Relaxed structures from a DFT study of these cases:
- an O vacancy with added 2 H near the interface of amorphous Al2O3 on amorphous InGaZnO4
- an O vacancy near the interface of amorphous Al2O3 on amorphous InGaZnO4

They can include metastable forms and reference structures, such as a clean host or a free molecule. Learned potentials proposed many of the starting structures, and made any amorphous part.

A periodic cell (Al52Ga20H2In20O157Zn20, charge +4), relaxed in r2SCAN:
271
Lattice="11 0 0 0 11 0 0 0 25.6374" pbc="T T T"
Ga 8.315 3.682 0.227
O 0.275 9.887 0.236
O 7.497 9.506 0.285
In 2.497 3.868 0.469
Zn 3.518 0.6 0.702
O 5.689 7.193 0.72
Zn 6.935 0.32 0.757
Ga 5.754 5.292 0.97
In 9.371 9.079 0.981
O 8.92 5.244 1.125
In 10.89 6.113 1.108
In 3.566 7.478 1.059
O 5.828 3.251 1.21
O 1.392 7.682 1.169
O 3.839 5.281 1.418
Zn 10.888 2.844 1.549
O 8.974 2.559 1.63
O 0.386 0.943 1.713
O 3.039 2.216 1.751
Zn 1.454 9.617 1.805
O 3.329 9.957 1.777
O 0.769 4.422 2.186
O 9.551 7.545 2.496
O 8.798 10.531 2.501
O 6.086 0.572 2.563
Ga 5.967 2.397 2.776
O 6.297 5.484 2.837
Zn 8.382 5.789 2.918
Ga 10.376 0.243 3.04
O 4.142 7.614 3.094
Zn 4.369 4.748 3.232
Ga 2.888 2.064 3.545
Zn 8.922 2.788 3.502
O 0.395 9.677 3.516
In 4.145 9.826 3.667
O 0.829 6.608 3.761
O 4.584 2.893 4.004
Ga 0.552 4.783 4.024
Ga 10.584 7.979 3.956
O 7.133 2.879 4.149
Zn 2.588 7.112 4.099
In 6.013 7.176 4.121
In 7.333 10.752 4.087
O 9.645 4.501 4.152
O 1.682 3.177 4.412
O 5.971 9.23 4.386
O 2.931 0.494 4.541
O 10.112 1.373 4.497
O 3.45 5.408 4.834
O 7.909 6.608 4.899
O 2.855 8.761 5.122
Zn 1.508 10.142 5.07
H 4.165 5.938 5.404
O 8.631 9.935 5.485
Ga 5.93 2.618 5.642
Zn 0.237 2.606 5.677
O 6.517 0.866 5.789
O 10.494 8.003 5.772
In 8.625 4.765 5.966
O 0.66 4.866 6.018
O 5.108 6.75 6.044
In 2.638 4.044 6.292
In 9.693 0.406 6.458
In 8.512 8.037 6.488
O 4.293 2.643 6.724
O 0.685 10.675 6.708
Zn 2.946 0.903 6.821
O 6.824 3.948 6.78
Zn 0.263 6.55 6.822
O 9.627 2.737 6.897
In 3.819 8.188 6.901
O 1.558 2.395 7.132
O 4.192 10.331 7.19
Zn 5.608 5.471 7.432
O 9.207 6.146 7.445
In 6.411 10.703 7.528
O 1.69 7.696 7.615
O 6.999 8.671 7.734
O 3.574 5.225 7.772
Ga 0.79 9.313 7.962
O 8.436 0.377 8.096
In 8.059 2.489 8.449
Ga 4.492 2.458 8.593
H 3.099 5.052 8.607
O 6.153 1.744 8.657
In 0.175 3.105 8.719
O 10.129 9.079 8.729
O 4.291 8.25 8.942
O 3.372 1.044 9.009
Ga 3.932 10.147 9.134
Zn 8.398 5.591 9.2
O 6.231 5.868 9.223
O 2.021 9.74 9.326
O 10.972 1.145 9.373
O 9.252 3.872 9.454
Zn 2.303 7.595 9.59
In 6.383 8.151 9.703
O 5.772 10.306 9.672
O 1.639 4.043 9.83
Zn 1.673 0.536 10.005
In 9.453 10.928 10
O 4.394 3.542 10.082
O 8.338 7.177 10.317
Ga 10.038 7.964 10.259
O 0.535 6.951 10.379
O 8.15 1.492 10.525
Ga 4.904 5.298 10.461
Zn 6.275 1.007 10.587
O 3.408 6.444 10.656
Ga 2.78 3.113 11.058
O 9.829 9.433 11.384
O 2.128 1.499 11.562
In 1.129 5.372 11.633
In 9.148 2.78 11.844
O 3.409 9.362 11.782
O 5.941 8.513 11.921
Ga 4.283 7.543 11.968
O 5.235 1.222 12.146
O 5.556 5.948 12.056
Zn 7.651 6.348 12.135
O 10.943 3.689 12.201
O 2.88 4.346 12.371
O 8.137 4.546 12.364
Zn 4.925 10.35 12.5
O 10.137 1.041 12.739
Ga 0.964 1.282 12.99
Ga 9.845 9.037 13.205
O 8.345 7.836 13.258
Ga 2.294 9.096 13.282
O 0.562 8.285 13.42
Zn 4.314 4.918 13.48
O 3.282 7.33 13.458
Ga 5.924 2.037 13.627
O 0.528 5.642 13.635
O 7.791 2.178 13.665
Ga 6.72 8.49 13.8
O 1.601 10.777 13.817
O 5.867 3.84 13.934
Al 7.731 4.08 14.036
O 6.229 10.236 14.043
Al 0.055 4.006 14.065
O 1.028 2.541 14.273
Al 0.628 7.006 14.678
O 9.532 9.982 14.711
In 9.312 1.092 14.809
O 9.417 3.766 14.806
O 7.478 5.622 14.985
O 3.166 9.259 15.028
O 5.74 7.646 15.2
O 5.3 1.481 15.31
O 4.152 5.725 15.326
Al 3.67 7.537 15.306
Al 1.999 10.473 15.577
O 2.002 6.799 15.706
O 10.223 7.271 15.676
Al 6.162 10.972 15.663
O 3.083 3.442 15.782
Al 5.851 5.74 15.82
Al 1.424 2.538 16.043
O 0.663 4.285 16.016
Al 2.454 5.077 16.073
Al 8.639 6.531 16.052
O 7.794 0.369 16.202
Al 9.871 9.008 16.227
O 2.282 1.023 16.263
O 8.179 8.284 16.337
O 0.57 9.67 16.321
O 10.559 1.893 16.436
Al 4.608 2.798 16.369
Al 9.823 3.586 16.656
O 5.778 4.127 16.717
O 5.541 9.783 16.788
Al 6.527 8.26 16.934
O 8.09 2.821 17.239
O 8.928 5.153 17.163
O 6.665 6.428 17.345
O 3.968 7.694 17.282
Al 7.29 4.332 17.611
O 2.788 10.21 17.694
Al 7.896 1.171 17.773
O 2.521 5.234 17.838
O 4.324 1.972 17.887
Al 4.225 9.331 17.865
O 1.556 2.594 18.03
Al 1.062 9.616 18.027
Al 2.671 1.085 18.109
Al 2.746 6.896 18.328
O 10.158 9.11 18.381
O 10.336 3.524 18.48
Al 10.903 1.797 18.626
Al 1.176 4.311 18.643
O 1.385 7.982 18.552
O 6.489 0.559 18.661
O 9.335 0.815 18.726
O 6.745 8.53 18.717
O 0.881 0.206 18.814
O 0.137 5.753 18.897
Al 7.216 6.81 19.135
Al 9.467 5.059 19.203
Al 10.711 7.451 19.224
O 7.46 4.779 19.316
O 8.96 6.859 19.292
Al 5.12 1.555 19.443
Al 9.491 10.287 19.593
O 4.577 9.384 19.656
Al 6.4 10.006 19.793
O 3.383 0.927 19.866
O 3.47 6.759 19.941
O 1.912 4.239 20.336
O 0.462 1.913 20.437
O 5.954 2.869 20.432
O 5.969 6.438 20.363
O 8.02 10.168 20.501
Al 0.977 0.198 20.699
Al 4.848 7.799 20.742
Al 6.159 4.678 20.775
O 5.613 0.405 20.916
O 9.749 4.712 20.936
O 2.107 9.789 20.863
Al 3.781 10.526 20.944
O 0.11 7.512 20.96
O 10.468 10.32 21.028
Al 2.955 5.492 21.058
Al 1.304 3.007 21.463
O 6.189 8.824 21.51
O 4.385 4.62 21.693
Al 1.676 8.171 21.739
Al 6.557 1.761 21.762
Al 0.041 5.806 21.769
O 3.611 8.213 22.022
O 1.806 6.288 22.137
Al 7.616 9.618 22.126
O 8.228 2.331 22.249
O 7.191 4.859 22.296
Al 8.877 4.162 22.4
O 0.979 0.452 22.542
O 2.682 2.452 22.515
O 0.426 3.975 22.614
Al 10.619 10.199 22.824
O 3.889 10.945 22.774
Al 4.122 3.378 22.931
O 9.071 9.064 22.984
O 7.1 0.122 23.112
O 9.809 5.962 23.073
O 5.577 2.365 23.151
Al 2.461 0.839 23.299
O 0.777 8.834 23.269
Al 4.149 7.944 23.643
Al 6.592 5.771 23.688
O 5.044 6.482 23.744
Al 9.28 7.454 23.745
Al 8.478 1.411 23.77
Al 5.371 10.87 23.765
O 9.95 0.461 24.177
O 9.297 3.62 24.212
O 7.592 7.164 24.244
Al 0.068 3.939 24.293
O 5.349 9.16 24.277
O 4.04 3.474 24.721
O 2.84 8.079 24.811
O 2.143 0.537 24.978
Al 5.692 2.641 25.046
Al 1.04 8.378 24.994
O 6.673 4.582 25.063
O 7.481 1.949 25.174
O 1 5.126 25.217
O 10.267 7.641 25.232
Al 6.527 8.224 25.207
O 5.194 0.81 25.302
O 0.566 2.566 25.322
Al 0.408 0.719 25.44

A periodic cell (Al52Ga20H2In20O157Zn20, charge +4), relaxed in HSE06:
271
Lattice="11 0 0 0 11 0 0 0 25.6374" pbc="T T T"
Ga 8.31 3.687 0.213
O 0.254 9.882 0.216
O 7.491 9.492 0.275
In 2.502 3.866 0.441
Zn 6.917 0.307 0.736
Zn 3.502 0.618 0.687
O 5.665 7.201 0.689
Ga 5.737 5.302 0.943
In 3.551 7.467 1.032
In 9.36 9.072 0.959
O 8.921 5.255 1.084
In 10.887 6.109 1.077
O 1.387 7.68 1.142
O 5.815 3.266 1.198
O 3.826 5.284 1.392
Zn 10.883 2.845 1.522
O 8.964 2.593 1.632
O 0.355 0.936 1.682
O 3.003 2.235 1.739
Zn 1.441 9.624 1.778
O 3.307 9.995 1.785
O 0.722 4.438 2.189
O 6.124 0.604 2.549
O 9.561 7.545 2.462
O 8.798 10.496 2.506
Ga 5.979 2.416 2.762
O 6.28 5.52 2.807
Zn 8.362 5.822 2.856
Ga 10.362 0.242 3.021
O 4.11 7.629 3.061
Zn 4.367 4.746 3.207
Ga 2.881 2.079 3.535
Zn 8.921 2.795 3.512
O 0.395 9.685 3.5
In 4.106 9.833 3.658
O 0.829 6.618 3.76
Ga 10.589 7.987 3.919
O 4.579 2.893 3.977
Ga 0.528 4.799 4.021
O 7.123 2.913 4.139
Zn 2.586 7.115 4.103
In 5.967 7.205 4.088
In 7.321 10.755 4.072
O 9.616 4.527 4.164
O 5.942 9.253 4.322
O 1.678 3.192 4.4
O 2.92 0.509 4.533
O 10.112 1.376 4.469
O 3.461 5.41 4.819
O 7.864 6.676 4.847
O 2.846 8.774 5.115
Zn 1.488 10.153 5.07
H 4.158 5.944 5.382
O 8.591 9.972 5.498
Ga 5.941 2.632 5.636
Zn 0.239 2.616 5.673
O 10.454 8.008 5.728
O 6.533 0.885 5.788
In 8.515 4.868 5.888
O 0.671 4.881 6.001
O 5.088 6.791 6.019
In 2.634 4.052 6.275
In 8.488 8.064 6.444
In 9.683 0.415 6.459
O 4.314 2.66 6.725
O 6.799 4.006 6.72
O 0.651 10.658 6.705
Zn 3.006 0.941 6.785
Zn 0.249 6.575 6.784
O 9.682 2.596 6.937
In 3.809 8.215 6.887
O 1.586 2.405 7.119
O 4.222 10.352 7.16
Zn 5.58 5.507 7.421
O 9.165 6.171 7.38
In 6.447 10.712 7.52
O 1.679 7.718 7.612
O 3.562 5.227 7.747
O 7.021 8.686 7.731
Ga 0.805 9.34 7.987
O 8.451 0.343 8.129
In 8.126 2.453 8.486
Ga 4.528 2.468 8.596
H 3.111 5.051 8.588
O 6.202 1.788 8.665
In 0.196 3.057 8.716
O 10.17 9.088 8.787
O 4.315 8.277 8.9
O 3.415 1.054 9.008
Ga 3.966 10.167 9.087
Zn 8.412 5.606 9.15
O 6.228 5.894 9.208
O 2.066 9.753 9.322
O 0.017 1.127 9.434
O 9.286 3.894 9.379
Zn 2.304 7.603 9.594
O 5.795 10.318 9.647
In 6.386 8.155 9.686
O 1.608 4.032 9.845
Zn 1.734 0.535 10.047
In 9.492 10.907 10.006
O 4.381 3.572 10.063
O 8.352 7.165 10.31
Ga 10.046 7.961 10.296
O 0.545 6.95 10.423
O 8.211 1.484 10.55
Ga 4.918 5.317 10.458
Zn 6.324 0.998 10.586
O 3.463 6.494 10.633
Ga 2.776 3.141 11.056
O 9.819 9.427 11.419
O 2.154 1.525 11.598
In 1.081 5.347 11.652
O 3.408 9.36 11.836
In 9.154 2.736 11.932
O 5.946 8.508 11.908
Ga 4.29 7.555 11.979
O 5.572 5.94 12.057
Zn 7.658 6.319 12.129
O 5.299 1.212 12.156
O 10.932 3.675 12.238
O 2.881 4.394 12.343
O 8.148 4.516 12.39
Zn 4.925 10.356 12.519
O 10.168 1.041 12.825
Ga 1 1.283 13.036
Ga 9.841 9.013 13.236
O 8.336 7.82 13.265
Ga 2.299 9.08 13.325
Zn 4.325 4.929 13.477
O 3.311 7.32 13.479
O 0.565 8.277 13.457
Ga 5.941 2.034 13.651
O 7.806 2.167 13.711
O 0.516 5.635 13.653
Ga 6.715 8.473 13.802
O 1.623 10.77 13.854
O 5.874 3.833 13.95
Al 0.061 4 14.1
Al 7.74 4.072 14.064
O 6.226 10.213 14.064
O 1.064 2.558 14.297
Al 0.628 6.989 14.703
O 9.526 9.956 14.741
O 9.425 3.768 14.835
In 9.322 1.062 14.851
O 7.484 5.605 15.015
O 3.16 9.233 15.062
O 5.751 7.627 15.213
O 5.306 1.468 15.322
O 4.159 5.707 15.345
Al 3.676 7.515 15.322
Al 2.005 10.455 15.614
O 2.008 6.776 15.718
O 10.221 7.252 15.698
Al 6.165 10.957 15.677
O 3.092 3.43 15.814
Al 5.856 5.718 15.835
O 0.672 4.277 16.044
Al 1.433 2.535 16.067
Al 2.465 5.063 16.095
Al 8.636 6.517 16.083
O 7.79 0.365 16.219
Al 9.874 8.984 16.247
O 2.279 1.014 16.285
O 0.567 9.655 16.341
O 10.561 1.886 16.446
Al 4.614 2.781 16.389
O 8.184 8.264 16.37
Al 9.826 3.574 16.674
O 5.785 4.107 16.734
O 5.545 9.766 16.798
Al 6.523 8.239 16.943
O 8.932 5.14 17.189
O 8.097 2.813 17.261
O 3.97 7.679 17.294
O 6.67 6.407 17.356
Al 7.294 4.323 17.623
O 2.784 10.194 17.695
Al 7.895 1.164 17.788
O 4.324 1.952 17.901
O 2.519 5.227 17.856
Al 4.224 9.318 17.866
O 1.557 2.584 18.045
Al 1.06 9.602 18.044
Al 2.67 1.072 18.122
Al 2.745 6.888 18.337
O 10.161 9.096 18.395
O 10.343 3.516 18.492
Al 10.907 1.788 18.63
Al 1.17 4.303 18.648
O 1.383 7.969 18.568
O 6.49 0.549 18.672
O 9.34 0.805 18.726
O 6.726 8.505 18.727
O 0.881 0.196 18.821
O 0.135 5.744 18.912
Al 7.213 6.793 19.144
Al 9.466 5.052 19.206
Al 10.706 7.439 19.235
O 7.453 4.77 19.327
O 8.956 6.846 19.296
Al 5.118 1.534 19.454
Al 9.493 10.28 19.594
O 4.57 9.377 19.655
Al 6.395 9.989 19.798
O 3.382 0.907 19.872
O 3.476 6.75 19.945
O 1.912 4.234 20.338
O 0.465 1.905 20.439
O 5.944 2.857 20.438
O 5.968 6.426 20.374
O 8.02 10.156 20.492
Al 0.972 0.191 20.702
Al 4.851 7.792 20.737
Al 6.153 4.666 20.778
O 5.612 0.393 20.921
O 9.744 4.706 20.938
O 2.094 9.78 20.863
Al 3.771 10.503 20.945
O 0.099 7.503 20.968
O 10.461 10.318 21.029
Al 2.954 5.487 21.058
Al 1.304 3.003 21.459
O 6.19 8.824 21.497
O 4.379 4.61 21.698
Al 1.665 8.165 21.733
Al 6.558 1.75 21.759
Al 0.039 5.795 21.764
O 3.609 8.225 22.008
O 1.804 6.29 22.127
Al 7.613 9.623 22.119
O 8.22 2.337 22.24
O 7.182 4.855 22.297
Al 8.867 4.166 22.395
O 0.969 0.443 22.54
O 2.673 2.443 22.514
O 0.434 3.98 22.605
Al 10.611 10.194 22.82
O 3.878 10.943 22.767
Al 4.121 3.356 22.918
O 9.063 9.062 22.977
O 7.103 0.131 23.097
O 5.566 2.336 23.147
O 9.806 5.952 23.07
Al 2.45 0.83 23.29
O 0.768 8.829 23.261
Al 4.149 7.974 23.629
Al 6.585 5.78 23.676
O 5.053 6.519 23.728
Al 9.28 7.45 23.73
Al 5.369 10.899 23.743
Al 8.479 1.431 23.761
O 9.938 0.465 24.162
O 9.295 3.605 24.197
O 7.592 7.167 24.228
Al 0.064 3.93 24.277
O 5.352 9.186 24.256
O 4.042 3.472 24.704
O 2.84 8.092 24.8
O 2.129 0.532 24.966
Al 5.691 2.642 25.039
O 6.663 4.592 25.05
Al 1.032 8.381 24.981
O 7.475 1.958 25.164
O 1 5.102 25.214
O 10.264 7.638 25.216
Al 6.514 8.224 25.177
O 5.188 0.817 25.295
O 0.559 2.559 25.302
Al 0.393 0.716 25.42

A periodic cell (Al52Ga20H2In20O157Zn20, charge +4), relaxed in HSE06:
271
Lattice="11 0 0 0 11 0 0 0 25.6374" pbc="T T T"
O 0.243 9.865 0.227
Ga 8.276 3.678 0.27
O 7.488 9.475 0.278
In 2.506 3.859 0.44
Zn 6.92 0.294 0.716
Zn 3.504 0.573 0.675
O 5.655 7.2 0.699
Ga 5.732 5.304 0.949
In 9.351 9.046 0.968
O 8.922 5.237 1.115
In 10.886 6.094 1.088
In 3.546 7.477 1.053
O 5.839 3.254 1.189
O 1.375 7.663 1.15
O 3.824 5.277 1.398
Zn 10.894 2.831 1.538
O 0.364 0.919 1.696
O 2.993 2.201 1.701
O 8.977 2.572 1.651
O 3.318 9.915 1.749
Zn 1.433 9.603 1.787
O 0.742 4.426 2.192
O 6.105 0.563 2.543
O 9.553 7.529 2.488
O 8.794 10.482 2.503
Ga 5.95 2.38 2.747
O 6.281 5.513 2.817
Zn 8.363 5.803 2.902
Ga 10.358 0.223 3.022
O 4.113 7.586 3.097
Zn 4.367 4.746 3.214
Ga 2.866 2.053 3.497
Zn 8.908 2.779 3.53
O 0.393 9.669 3.507
In 4.11 9.807 3.638
O 0.834 6.606 3.768
O 4.547 2.889 3.921
Ga 10.592 7.976 3.937
Ga 0.541 4.785 4.023
O 7.098 2.879 4.121
Zn 2.584 7.103 4.144
In 5.965 7.165 4.141
In 7.316 10.712 4.065
O 9.637 4.505 4.176
O 1.658 3.148 4.397
O 5.93 9.218 4.353
O 2.915 0.468 4.453
O 10.105 1.353 4.474
O 3.47 5.39 4.862
O 7.847 6.612 4.906
O 2.846 8.776 5.129
Zn 1.497 10.174 5.067
H 4.153 5.929 5.444
O 8.606 9.92 5.475
Ga 5.959 2.592 5.632
Zn 0.203 2.622 5.694
O 10.464 7.988 5.747
O 6.601 0.859 5.79
In 8.594 4.765 5.96
O 0.731 4.885 6.012
O 5.045 6.764 6.106
In 2.662 3.964 6.225
In 9.646 0.408 6.424
In 8.488 8.029 6.456
O 4.306 2.534 6.608
O 6.785 3.994 6.713
O 0.632 10.662 6.699
O 9.554 2.704 6.827
Zn 0.275 6.572 6.796
Zn 3.002 0.948 6.862
In 3.829 8.281 6.9
O 1.53 2.411 7.145
O 4.232 10.377 7.175
Zn 5.661 5.5 7.449
O 9.196 6.157 7.403
In 6.449 10.743 7.546
O 1.713 7.716 7.639
O 7.037 8.706 7.756
O 3.756 4.625 7.961
Ga 0.817 9.347 7.985
O 8.465 0.382 8.122
In 8.118 2.484 8.477
O 6.16 1.896 8.637
Ga 4.481 2.663 8.557
H 3.135 4.834 8.689
In 0.244 3.11 8.785
O 10.193 9.112 8.806
O 4.32 8.314 8.925
O 3.418 1.153 8.979
Ga 3.974 10.227 9.104
Zn 8.459 5.626 9.184
O 6.257 5.899 9.244
O 2.084 9.811 9.304
O 0.002 1.174 9.443
O 9.33 3.903 9.368
Zn 2.35 7.64 9.635
O 5.794 10.385 9.647
In 6.393 8.179 9.706
O 1.705 4.046 9.887
Zn 1.74 0.601 10.016
In 9.486 10.938 10.019
O 4.51 3.503 10.259
O 8.389 7.181 10.331
Ga 10.08 7.985 10.313
O 0.587 6.976 10.444
O 8.186 1.517 10.535
Ga 4.977 5.289 10.518
Zn 6.253 1.132 10.55
O 3.51 6.471 10.631
Ga 2.854 3.133 11.142
O 9.833 9.455 11.427
O 2.161 1.523 11.609
In 1.111 5.355 11.67
O 3.415 9.347 11.831
In 9.153 2.736 11.936
O 5.96 8.528 11.893
Ga 4.311 7.55 11.987
O 5.601 5.967 12.106
O 5.288 1.214 12.172
O 10.935 3.681 12.225
Zn 7.693 6.333 12.151
O 2.87 4.399 12.42
O 8.147 4.517 12.389
Zn 4.952 10.351 12.493
O 10.165 1.039 12.818
Ga 0.998 1.274 13.037
Ga 9.854 9.034 13.242
O 8.349 7.838 13.274
Ga 2.31 9.079 13.327
Zn 4.338 4.944 13.507
O 3.321 7.319 13.482
O 0.57 8.28 13.462
Ga 5.939 2.031 13.661
O 7.806 2.166 13.71
O 0.488 5.643 13.653
Ga 6.73 8.48 13.821
O 1.624 10.765 13.857
O 5.879 3.832 13.96
Al 0.06 4 14.095
Al 7.74 4.073 14.065
O 6.226 10.213 14.068
O 1.056 2.553 14.295
Al 0.62 6.992 14.708
O 9.425 3.761 14.832
O 9.532 9.966 14.75
In 9.318 1.067 14.855
O 7.489 5.608 15.016
O 3.162 9.231 15.066
O 5.755 7.627 15.217
O 5.305 1.468 15.333
Al 3.675 7.515 15.33
O 4.162 5.711 15.364
Al 2.008 10.454 15.619
O 2.006 6.771 15.713
O 10.219 7.256 15.711
Al 6.161 10.955 15.684
O 3.093 3.43 15.817
Al 5.862 5.719 15.843
O 0.671 4.276 16.039
Al 1.432 2.533 16.066
Al 2.463 5.061 16.1
Al 8.633 6.521 16.093
O 7.787 0.363 16.22
O 2.281 1.015 16.286
Al 9.873 8.988 16.258
O 0.57 9.652 16.344
O 10.562 1.884 16.448
Al 4.613 2.781 16.398
O 8.18 8.271 16.368
Al 9.828 3.571 16.672
O 5.786 4.107 16.739
O 5.541 9.763 16.802
Al 6.524 8.24 16.948
O 8.931 5.135 17.19
O 8.099 2.808 17.258
O 3.963 7.676 17.297
O 6.677 6.408 17.357
Al 7.295 4.313 17.627
O 2.783 10.195 17.695
Al 7.891 1.16 17.791
O 4.324 1.956 17.913
O 2.515 5.224 17.86
Al 4.219 9.313 17.869
O 1.555 2.583 18.045
Al 1.06 9.601 18.046
Al 2.67 1.075 18.125
Al 2.739 6.885 18.344
O 10.156 9.096 18.393
O 10.343 3.515 18.491
Al 10.904 1.785 18.629
O 1.381 7.971 18.576
O 6.486 0.544 18.669
O 9.338 0.802 18.726
Al 1.165 4.301 18.651
O 6.721 8.499 18.73
O 0.879 0.193 18.82
O 0.132 5.748 18.897
Al 9.465 5.056 19.192
Al 7.207 6.787 19.151
Al 10.702 7.439 19.237
O 7.452 4.762 19.329
O 8.951 6.847 19.291
Al 5.12 1.531 19.466
Al 9.486 10.278 19.596
O 4.559 9.363 19.656
Al 6.386 9.981 19.8
O 3.366 0.91 19.875
O 3.465 6.742 19.952
O 1.894 4.233 20.348
O 0.458 1.899 20.437
O 5.958 6.41 20.373
O 5.959 2.833 20.465
O 8.012 10.156 20.493
Al 0.97 0.184 20.699
Al 4.845 7.782 20.742
Al 6.151 4.645 20.783
O 5.588 0.376 20.905
O 9.749 4.721 20.924
O 2.093 9.773 20.868
Al 3.77 10.506 20.94
O 0.092 7.493 20.975
O 10.459 10.31 21.029
Al 2.946 5.48 21.065
Al 1.294 2.992 21.462
O 6.188 8.809 21.494
O 4.373 4.6 21.695
Al 1.662 8.161 21.741
Al 6.576 1.697 21.798
Al 0.034 5.79 21.769
O 3.6 8.201 22.018
O 1.792 6.274 22.14
Al 7.598 9.634 22.125
O 8.238 2.353 22.234
O 7.185 4.858 22.298
Al 8.87 4.18 22.371
O 0.962 0.444 22.534
O 2.664 2.443 22.525
O 0.396 3.951 22.608
Al 10.6 10.198 22.823
O 3.87 10.937 22.765
Al 4.122 3.351 22.919
O 7.046 0.134 23.05
O 9.054 9.064 22.985
O 9.784 5.918 23.084
O 5.572 2.348 23.154
Al 2.443 0.821 23.288
O 0.756 8.826 23.266
Al 4.136 7.949 23.639
Al 6.583 5.774 23.68
O 5.046 6.497 23.738
Al 9.27 7.443 23.728
Al 5.362 10.875 23.738
Al 8.615 1.627 23.818
O 9.96 0.493 24.178
O 9.291 3.509 24.216
O 7.585 7.163 24.229
Al 0.066 3.902 24.288
O 5.335 9.167 24.263
O 4.044 3.469 24.707
O 2.825 8.066 24.805
O 2.125 0.5 24.961
Al 5.686 2.623 25.034
Al 1.023 8.367 24.985
O 6.679 4.603 25.064
O 7.475 1.956 25.178
O 0.986 5.088 25.214
O 10.256 7.619 25.217
Al 6.505 8.215 25.18
O 5.186 0.8 25.29
O 0.575 2.545 25.317
Al 0.402 0.699 25.435
